Relaxed crystal structures

Pr7GaNb8O32 (C2), relaxed in r2SCAN:
{"group": "C2", "cell": {"a": 15.986, "b": 11.512, "c": 7.772, "beta": 116.42}, "sites": [["Pr", "2a", 0, 0, 0], ["Pr", "4c", 0.1211, 0.74, 0.8665], ["Pr", "4c", 0.124, 0.2409, 0.3711], ["Pr", "4c", 0.2487, 0.5004, 0.2483], ["Ga", "2b", 0, 0.4593, 0.5], ["Nb", "2a", 0, 0.4751, 0], ["Nb", "2b", 0, 0.9763, 0.5], ["Nb", "4c", 0.1249, 0.2688, 0.8734], ["Nb", "4c", 0.1269, 0.7694, 0.3691], ["Nb", "4c", 0.2364, 0.4785, 0.7334], ["O", "4c", 0.0113, 0.9067, 0.7318], ["O", "4c", 0.0116, 0.4145, 0.2499], ["O", "4c", 0.028, 0.1665, 0.8292], ["O", "4c", 0.0298, 0.6731, 0.3031], ["O", "4c", 0.0972, 0.576, 0.049], ["O", "4c", 0.0984, 0.0766, 0.5526], ["O", "4c", 0.1013, 0.3309, 0.6265], ["O", "4c", 0.1161, 0.8422, 0.1381], ["O", "4c", 0.1213, 0.5566, 0.6516], ["O", "4c", 0.1259, 0.3413, 0.0979], ["O", "4c", 0.138, 0.8374, 0.6073], ["O", "4c", 0.1638, 0.0781, 0.2016], ["O", "4c", 0.2238, 0.1661, 0.9336], ["O", "4c", 0.2243, 0.6643, 0.4254], ["O", "4c", 0.2359, 0.4022, 0.5175], ["O", "4c", 0.2466, 0.4031, 0.9622]]}

Pr7CrNb8O32 (C2), relaxed in r2SCAN:
{"group": "C2", "cell": {"a": 15.857, "b": 11.366, "c": 7.842, "beta": 115.34}, "sites": [["Pr", "2a", 0, 0, 0], ["Pr", "4c", 0.1219, 0.243, 0.3746], ["Pr", "4c", 0.1235, 0.7383, 0.8766], ["Pr", "4c", 0.2496, 0.501, 0.248], ["Cr", "2b", 0, 0.5515, 0.5], ["Nb", "2a", 0, 0.4699, 0], ["Nb", "2b", 0, 0.9719, 0.5], ["Nb", "4c", 0.1261, 0.2685, 0.8768], ["Nb", "4c", 0.1272, 0.7684, 0.3798], ["Nb", "4c", 0.2413, 0.4714, 0.7412], ["O", "4c", 0.0045, 0.4061, 0.2331], ["O", "4c", 0.0071, 0.9009, 0.728], ["O", "4c", 0.0267, 0.6616, 0.3462], ["O", "4c", 0.0282, 0.1638, 0.8256], ["O", "4c", 0.0965, 0.5783, 0.0573], ["O", "4c", 0.0976, 0.0757, 0.5529], ["O", "4c", 0.1128, 0.832, 0.1445], ["O", "4c", 0.1271, 0.3302, 0.6551], ["O", "4c", 0.1321, 0.3403, 0.1058], ["O", "4c", 0.1341, 0.837, 0.6085], ["O", "4c", 0.1347, 0.5662, 0.6771], ["O", "4c", 0.1586, 0.0723, 0.204], ["O", "4c", 0.2219, 0.6616, 0.4326], ["O", "4c", 0.2248, 0.1619, 0.9401], ["O", "4c", 0.2411, 0.9038, 0.0221], ["O", "4c", 0.2466, 0.3983, 0.5236]]}

Pr7InNb8O32 (C2), relaxed in r2SCAN:
{"group": "C2", "cell": {"a": 16.172, "b": 11.382, "c": 7.751, "beta": 115.79}, "sites": [["Pr", "2a", 0, 0, 0], ["Pr", "4c", 0.1235, 0.2452, 0.3742], ["Pr", "4c", 0.1238, 0.7413, 0.8736], ["Pr", "4c", 0.2497, 0.5007, 0.2497], ["In", "2b", 0, 0.5001, 0.5], ["Nb", "2a", 0, 0.4795, 0], ["Nb", "2b", 0, 0.9788, 0.5], ["Nb", "4c", 0.1238, 0.7601, 0.3753], ["Nb", "4c", 0.1246, 0.2683, 0.8722], ["Nb", "4c", 0.245, 0.4806, 0.7433], ["O", "4c", 0.0113, 0.4136, 0.2404], ["O", "4c", 0.013, 0.9045, 0.7301], ["O", "4c", 0.0261, 0.6608, 0.3296], ["O", "4c", 0.0271, 0.1674, 0.8236], ["O", "4c", 0.0982, 0.0786, 0.5531], ["O", "4c", 0.0977, 0.5811, 0.0573], ["O", "4c", 0.1082, 0.3402, 0.6384], ["O", "4c", 0.1111, 0.8353, 0.1458], ["O", "4c", 0.1306, 0.3429, 0.0993], ["O", "4c", 0.138, 0.8376, 0.6047], ["O", "4c", 0.1408, 0.5728, 0.6835], ["O", "4c", 0.1549, 0.0781, 0.1971], ["O", "4c", 0.2229, 0.1658, 0.9304], ["O", "4c", 0.2241, 0.6627, 0.4326], ["O", "4c", 0.2373, 0.404, 0.5205], ["O", "4c", 0.2426, 0.9033, 0.0279]]}

CaPr7Nb8O32 (C2), relaxed in r2SCAN:
{"group": "C2", "cell": {"a": 16.208, "b": 11.422, "c": 7.799, "beta": 115.49}, "sites": [["Ca", "2a", 0, 0, 0], ["Pr", "2b", 0, 0.498, 0.5], ["Pr", "4c", 0.1243, 0.2394, 0.3728], ["Pr", "4c", 0.1236, 0.7424, 0.876], ["Pr", "4c", 0.2491, 0.4987, 0.2481], ["Nb", "2a", 0, 0.4753, 0], ["Nb", "2b", 0, 0.9775, 0.5], ["Nb", "4c", 0.1244, 0.26, 0.8735], ["Nb", "4c", 0.1248, 0.765, 0.3755], ["Nb", "4c", 0.2472, 0.978, 0.2477], ["O", "4c", 0.0088, 0.9012, 0.7236], ["O", "4c", 0.0128, 0.4026, 0.2302], ["O", "4c", 0.0271, 0.1612, 0.82], ["O", "4c", 0.0278, 0.6635, 0.324], ["O", "4c", 0.0972, 0.5762, 0.0513], ["O", "4c", 0.099, 0.0766, 0.5557], ["O", "4c", 0.112, 0.3345, 0.6451], ["O", "4c", 0.1141, 0.8385, 0.1487], ["O", "4c", 0.1352, 0.337, 0.1005], ["O", "4c", 0.1381, 0.837, 0.6077], ["O", "4c", 0.1508, 0.0776, 0.1946], ["O", "4c", 0.1527, 0.5754, 0.6995], ["O", "4c", 0.2226, 0.6642, 0.427], ["O", "4c", 0.2244, 0.163, 0.9284], ["O", "4c", 0.2375, 0.9029, 0.0207], ["O", "4c", 0.2385, 0.4036, 0.5211]]}

LaPr7Nb8O32 (C2), relaxed in r2SCAN:
{"group": "C2", "cell": {"a": 16.318, "b": 11.466, "c": 7.799, "beta": 115.63}, "sites": [["La", "2a", 0, 0, 0], ["Pr", "2b", 0, 0.5, 0.5], ["Pr", "4c", 0.1251, 0.2436, 0.3752], ["Pr", "4c", 0.1253, 0.7429, 0.8752], ["Pr", "4c", 0.25, 0.4999, 0.25], ["Nb", "2a", 0, 0.4803, 0], ["Nb", "2b", 0, 0.9799, 0.5], ["Nb", "4c", 0.1252, 0.2638, 0.8748], ["Nb", "4c", 0.1251, 0.7623, 0.3757], ["Nb", "4c", 0.2495, 0.4799, 0.7492], ["O", "4c", 0.0128, 0.4056, 0.2282], ["O", "4c", 0.0129, 0.9039, 0.727], ["O", "4c", 0.0268, 0.166, 0.8198], ["O", "4c", 0.0266, 0.6647, 0.3217], ["O", "4c", 0.0984, 0.0774, 0.5522], ["O", "4c", 0.0984, 0.5781, 0.0532], ["O", "4c", 0.1123, 0.3384, 0.6464], ["O", "4c", 0.1133, 0.8374, 0.1484], ["O", "4c", 0.1378, 0.3379, 0.1034], ["O", "4c", 0.1388, 0.8371, 0.6042], ["O", "4c", 0.1514, 0.5781, 0.6971], ["O", "4c", 0.1527, 0.0787, 0.1979], ["O", "4c", 0.2232, 0.1655, 0.9271], ["O", "4c", 0.2235, 0.6648, 0.4283], ["O", "4c", 0.2364, 0.4058, 0.5205], ["O", "4c", 0.2373, 0.9055, 0.0218]]}

Pr7ScNb8O32 (C2), relaxed in r2SCAN:
{"group": "C2", "cell": {"a": 16.16, "b": 11.346, "c": 7.743, "beta": 115.86}, "sites": [["Pr", "2a", 0, 0, 0], ["Pr", "4c", 0.1233, 0.246, 0.3735], ["Pr", "4c", 0.1239, 0.7409, 0.8736], ["Pr", "4c", 0.2499, 0.501, 0.2499], ["Sc", "2b", 0, 0.5006, 0.5], ["Nb", "2a", 0, 0.4797, 0], ["Nb", "2b", 0, 0.9789, 0.5], ["Nb", "4c", 0.1229, 0.7584, 0.3752], ["Nb", "4c", 0.1239, 0.2703, 0.8696], ["Nb", "4c", 0.244, 0.4817, 0.7413], ["O", "4c", 0.0111, 0.4155, 0.2411], ["O", "4c", 0.0133, 0.9039, 0.7303], ["O", "4c", 0.0256, 0.6581, 0.3338], ["O", "4c", 0.0272, 0.1679, 0.8229], ["O", "4c", 0.0982, 0.0792, 0.5527], ["O", "4c", 0.0979, 0.5822, 0.0592], ["O", "4c", 0.1055, 0.343, 0.6341], ["O", "4c", 0.1102, 0.834, 0.146], ["O", "4c", 0.1301, 0.3437, 0.0983], ["O", "4c", 0.1377, 0.8375, 0.6041], ["O", "4c", 0.1391, 0.5724, 0.682], ["O", "4c", 0.155, 0.0784, 0.1965], ["O", "4c", 0.2222, 0.1674, 0.9276], ["O", "4c", 0.224, 0.6616, 0.4352], ["O", "4c", 0.237, 0.4041, 0.5198], ["O", "4c", 0.2434, 0.9039, 0.0297]]}

SrPr7Nb8O32 (C2), relaxed in r2SCAN:
{"group": "C2", "cell": {"a": 16.294, "b": 11.478, "c": 7.81, "beta": 115.41}, "sites": [["Sr", "2a", 0, 0, 0], ["Pr", "2b", 0, 0.4988, 0.5], ["Pr", "4c", 0.1249, 0.2412, 0.3733], ["Pr", "4c", 0.1246, 0.7422, 0.8765], ["Pr", "4c", 0.2489, 0.4991, 0.2478], ["Nb", "2a", 0, 0.4772, 0], ["Nb", "2b", 0, 0.98, 0.5], ["Nb", "4c", 0.1253, 0.2626, 0.873], ["Nb", "4c", 0.1251, 0.7621, 0.3772], ["Nb", "4c", 0.2499, 0.4786, 0.749], ["O", "4c", 0.0099, 0.8978, 0.7171], ["O", "4c", 0.013, 0.4044, 0.2296], ["O", "4c", 0.0274, 0.1656, 0.8127], ["O", "4c", 0.0273, 0.6628, 0.3229], ["O", "4c", 0.0973, 0.5768, 0.0516], ["O", "4c", 0.0999, 0.0758, 0.5535], ["O", "4c", 0.1127, 0.3372, 0.6451], ["O", "4c", 0.1172, 0.8364, 0.1543], ["O", "4c", 0.1351, 0.3377, 0.0999], ["O", "4c", 0.1427, 0.8347, 0.6103], ["O", "4c", 0.151, 0.5761, 0.6998], ["O", "4c", 0.1561, 0.0802, 0.2007], ["O", "4c", 0.2231, 0.664, 0.427], ["O", "4c", 0.2241, 0.1649, 0.9262], ["O", "4c", 0.2349, 0.4057, 0.5172], ["O", "4c", 0.2377, 0.9041, 0.0215]]}

Pr7Nb8VO32 (C2), relaxed in r2SCAN:
{"group": "C2", "cell": {"a": 15.919, "b": 11.353, "c": 7.812, "beta": 115.43}, "sites": [["Pr", "2a", 0, 0, 0], ["Pr", "4c", 0.122, 0.2442, 0.3747], ["Pr", "4c", 0.1234, 0.7387, 0.8761], ["Pr", "4c", 0.2496, 0.5008, 0.2486], ["Nb", "2a", 0, 0.472, 0], ["Nb", "2b", 0, 0.9731, 0.5], ["Nb", "4c", 0.1255, 0.7649, 0.3781], ["Nb", "4c", 0.1259, 0.2688, 0.8755], ["Nb", "4c", 0.2417, 0.4738, 0.7407], ["V", "2b", 0, 0.5389, 0.5], ["O", "4c", 0.006, 0.4096, 0.237], ["O", "4c", 0.0087, 0.9011, 0.7288], ["O", "4c", 0.0267, 0.6592, 0.3426], ["O", "4c", 0.028, 0.1648, 0.8251], ["O", "4c", 0.0968, 0.5793, 0.0579], ["O", "4c", 0.0977, 0.0763, 0.5529], ["O", "4c", 0.1123, 0.8326, 0.1449], ["O", "4c", 0.1228, 0.3333, 0.6512], ["O", "4c", 0.1308, 0.3414, 0.1037], ["O", "4c", 0.1347, 0.568, 0.6769], ["O", "4c", 0.135, 0.8366, 0.6072], ["O", "4c", 0.1582, 0.0738, 0.2022], ["O", "4c", 0.2226, 0.6616, 0.4333], ["O", "4c", 0.2244, 0.1628, 0.9378], ["O", "4c", 0.2417, 0.9035, 0.0238], ["O", "4c", 0.2441, 0.4, 0.5226]]}

Pr7AlNb8O32 (C2), relaxed in r2SCAN:
{"group": "C2", "cell": {"a": 15.942, "b": 11.537, "c": 7.764, "beta": 116.53}, "sites": [["Pr", "2a", 0, 0, 0], ["Pr", "4c", 0.1211, 0.7399, 0.8673], ["Pr", "4c", 0.1244, 0.24, 0.3699], ["Pr", "4c", 0.2485, 0.5003, 0.2475], ["Al", "2b", 0, 0.4498, 0.5], ["Nb", "2a", 0, 0.4733, 0], ["Nb", "2b", 0, 0.9758, 0.5], ["Nb", "4c", 0.1238, 0.2701, 0.8707], ["Nb", "4c", 0.127, 0.7704, 0.3683], ["Nb", "4c", 0.2331, 0.4789, 0.7285], ["O", "4c", 0.0112, 0.4146, 0.2525], ["O", "4c", 0.0113, 0.9067, 0.7323], ["O", "4c", 0.0279, 0.1662, 0.8297], ["O", "4c", 0.0298, 0.6743, 0.2999], ["O", "4c", 0.097, 0.3305, 0.6197], ["O", "4c", 0.097, 0.5748, 0.0478], ["O", "4c", 0.0985, 0.076, 0.5518], ["O", "4c", 0.1157, 0.5513, 0.6418], ["O", "4c", 0.1162, 0.8426, 0.1367], ["O", "4c", 0.1249, 0.3409, 0.0969], ["O", "4c", 0.138, 0.8369, 0.6082], ["O", "4c", 0.1663, 0.0783, 0.2028], ["O", "4c", 0.2232, 0.1679, 0.9303], ["O", "4c", 0.2238, 0.664, 0.4244], ["O", "4c", 0.2355, 0.4014, 0.5159], ["O", "4c", 0.2437, 0.4039, 0.958]]}

Pr7ScNb8O32 (C2), relaxed in HSE06:
{"group": "C2", "cell": {"a": 16.128, "b": 11.354, "c": 7.73, "beta": 115.81}, "sites": [["Pr", "2a", 0, 0, 0], ["Pr", "4c", 0.1232, 0.2461, 0.3734], ["Pr", "4c", 0.1239, 0.7409, 0.874], ["Pr", "4c", 0.2499, 0.0011, 0.7498], ["Sc", "2b", 0, 0.5007, 0.5], ["Nb", "2a", 0, 0.4796, 0], ["Nb", "2b", 0, 0.9785, 0.5], ["Nb", "4c", 0.1228, 0.7582, 0.3752], ["Nb", "4c", 0.1239, 0.2711, 0.8698], ["Nb", "4c", 0.2435, 0.4816, 0.7408], ["O", "4c", 0.0112, 0.4156, 0.2398], ["O", "4c", 0.0143, 0.9045, 0.7304], ["O", "4c", 0.0259, 0.659, 0.3342], ["O", "4c", 0.0279, 0.1694, 0.8244], ["O", "4c", 0.0975, 0.581, 0.058], ["O", "4c", 0.0975, 0.0779, 0.5507], ["O", "4c", 0.1052, 0.343, 0.6347], ["O", "4c", 0.1093, 0.8332, 0.1467], ["O", "4c", 0.1308, 0.3436, 0.0983], ["O", "4c", 0.138, 0.8371, 0.603], ["O", "4c", 0.1394, 0.5721, 0.6826], ["O", "4c", 0.1558, 0.077, 0.1979], ["O", "4c", 0.2216, 0.1688, 0.926], ["O", "4c", 0.2237, 0.6629, 0.4336], ["O", "4c", 0.236, 0.4049, 0.5198], ["O", "4c", 0.2434, 0.9042, 0.031]]}
